Relaxed structures: Fm-3m BaF2(110) on P4/nmm LaOBr(001)

2 cells of BaF2(110) on 3 of LaOBr(001), with [1-10] along [100]; the film is strained by +1.0% and −4.8% in the plane and +1.6% along its normal. The learned potential PET-MAD placed the film on the substrate, for up to three pairs of terminations. DFT then relaxed up to 6 Å on each side of the interface, with the rest of the substrate held and the rest of the film rigid, and the same atoms of each slab alone.

The interface (18 Ba, 18 Br, 36 F, 18 La and 18 O atoms), relaxed in r2SCAN+rVV10:
108
Lattice="4.1433 0 0 0 12.4299 0 0 0 56" pbc="T T F"
Br 2.07 0.003 7.491
Br 2.07 4.146 7.491
Br 2.07 8.29 7.491
La 0.003 2.072 9.079
La 0.003 6.215 9.079
La 0.003 10.358 9.079
O 0.007 0.002 10.276
O 2.076 2.072 10.274
O 0.007 4.145 10.276
O 2.076 6.216 10.274
O 0.007 8.289 10.276
O 2.076 10.359 10.274
La 2.073 0.003 11.476
La 2.073 4.146 11.476
La 2.073 8.289 11.476
Br 0 2.072 12.968
Br 0 6.215 12.968
Br 0 10.358 12.968
Br 2.072 0 14.993
Br 2.072 4.143 14.993
Br 2.072 8.287 14.993
La 0 2.072 16.487
La 0 6.215 16.487
La 0 10.358 16.487
O 0 0 17.681
O 2.072 2.072 17.681
O 0 4.143 17.681
O 2.072 6.215 17.681
O 0 8.287 17.681
O 2.072 10.358 17.681
La 2.072 0 18.875
La 2.072 4.143 18.875
La 2.072 8.287 18.875
Br 0 2.072 20.369
Br 0 6.215 20.369
Br 0 10.358 20.369
Br 2.072 0 22.394
Br 2.072 4.143 22.394
Br 2.072 8.287 22.394
La 0 2.071 23.865
La 0 6.209 23.882
La 0 10.364 23.881
O 0 0.011 25.073
O 2.072 2.071 25.065
O 0 4.131 25.074
O 2.072 6.209 25.076
O 0 8.287 25.075
O 2.072 10.364 25.076
La 2.072 0.024 26.265
La 2.072 4.118 26.265
La 2.072 8.287 26.255
Br 0 6.219 27.774
Br 0.001 10.353 27.776
Br 0 2.07 27.871
F 2.068 0.487 30.788
F 2.068 3.685 30.787
F 2.068 6.71 30.858
F 2.068 9.893 30.858
Ba 4.14 5.193 30.974
Ba 4.139 11.41 30.971
Ba 2.068 2.086 32.937
Ba 2.068 8.302 32.968
F 4.139 0.488 33.06
F 4.14 3.684 33.061
F 4.139 6.688 33.074
F 4.139 9.915 33.072
F 2.068 0.598 35.229
F 2.068 3.575 35.229
F 2.068 6.803 35.246
F 2.068 9.8 35.246
Ba 4.139 5.189 35.274
Ba 4.139 11.413 35.273
F 4.141 0.489 37.468
Ba 2.068 2.086 37.467
F 4.139 3.683 37.467
F 4.141 6.704 37.468
Ba 2.068 8.301 37.467
F 4.139 9.898 37.467
F 2.067 0.575 39.679
F 2.069 3.596 39.68
Ba 4.139 5.193 39.679
F 2.067 6.79 39.679
F 2.069 9.811 39.68
Ba 4.139 11.408 39.679
F 4.141 0.489 41.892
Ba 2.068 2.086 41.891
F 4.139 3.683 41.891
F 4.141 6.704 41.892
Ba 2.068 8.301 41.891
F 4.139 9.898 41.891
F 2.067 0.59 44.125
F 2.068 3.581 44.125
Ba 4.138 5.193 44.092
F 2.067 6.805 44.125
F 2.068 9.796 44.125
Ba 4.138 11.408 44.092
F 4.139 0.471 46.313
F 4.137 3.702 46.314
F 4.139 6.686 46.313
F 4.137 9.917 46.314
Ba 2.065 2.086 46.399
Ba 2.065 8.301 46.399
Ba 4.139 5.192 48.417
Ba 4.139 11.407 48.417
F 2.068 0.471 48.512
F 2.07 3.698 48.521
F 2.068 6.686 48.512
F 2.07 9.913 48.521

The strained slab of Fm-3m BaF2(110) alone (18 Ba and 36 F atoms), relaxed in r2SCAN+rVV10:
54
Lattice="4.1433 0 0 0 12.4299 0 0 0 30.72" pbc="T T F"
F 2.068 0.471 6.527
F 2.069 3.697 6.518
F 2.068 6.686 6.527
F 2.069 9.912 6.518
Ba 4.139 5.191 6.622
Ba 4.139 11.406 6.622
Ba 2.065 2.085 8.64
Ba 2.065 8.3 8.64
F 4.139 0.469 8.726
F 4.137 3.701 8.725
F 4.139 6.684 8.726
F 4.137 9.916 8.725
F 2.067 0.589 10.915
F 2.068 3.579 10.915
Ba 4.138 5.192 10.946
F 2.067 6.804 10.915
F 2.068 9.794 10.915
Ba 4.138 11.407 10.946
F 4.14 0.487 13.148
Ba 2.067 2.084 13.148
F 4.138 3.681 13.148
F 4.14 6.702 13.148
Ba 2.067 8.299 13.148
F 4.138 9.896 13.148
F 2.067 0.573 15.36
F 2.069 3.594 15.36
Ba 4.139 5.191 15.36
F 2.067 6.788 15.36
F 2.069 9.809 15.36
Ba 4.139 11.406 15.36
F 4.14 0.487 17.572
Ba 2.067 2.084 17.572
F 4.138 3.681 17.572
F 4.14 6.702 17.572
Ba 2.067 8.299 17.572
F 4.138 9.896 17.572
F 2.067 0.588 19.806
F 2.067 3.579 19.806
Ba 4.137 5.191 19.773
F 2.067 6.803 19.806
F 2.067 9.794 19.806
Ba 4.137 11.406 19.773
F 4.139 0.468 21.994
F 4.137 3.7 21.995
F 4.139 6.683 21.994
F 4.137 9.915 21.995
Ba 2.065 2.084 22.079
Ba 2.065 8.299 22.079
Ba 4.139 5.19 24.097
Ba 4.139 11.405 24.097
F 2.068 0.469 24.192
F 2.069 3.696 24.202
F 2.068 6.684 24.192
F 2.069 9.911 24.202
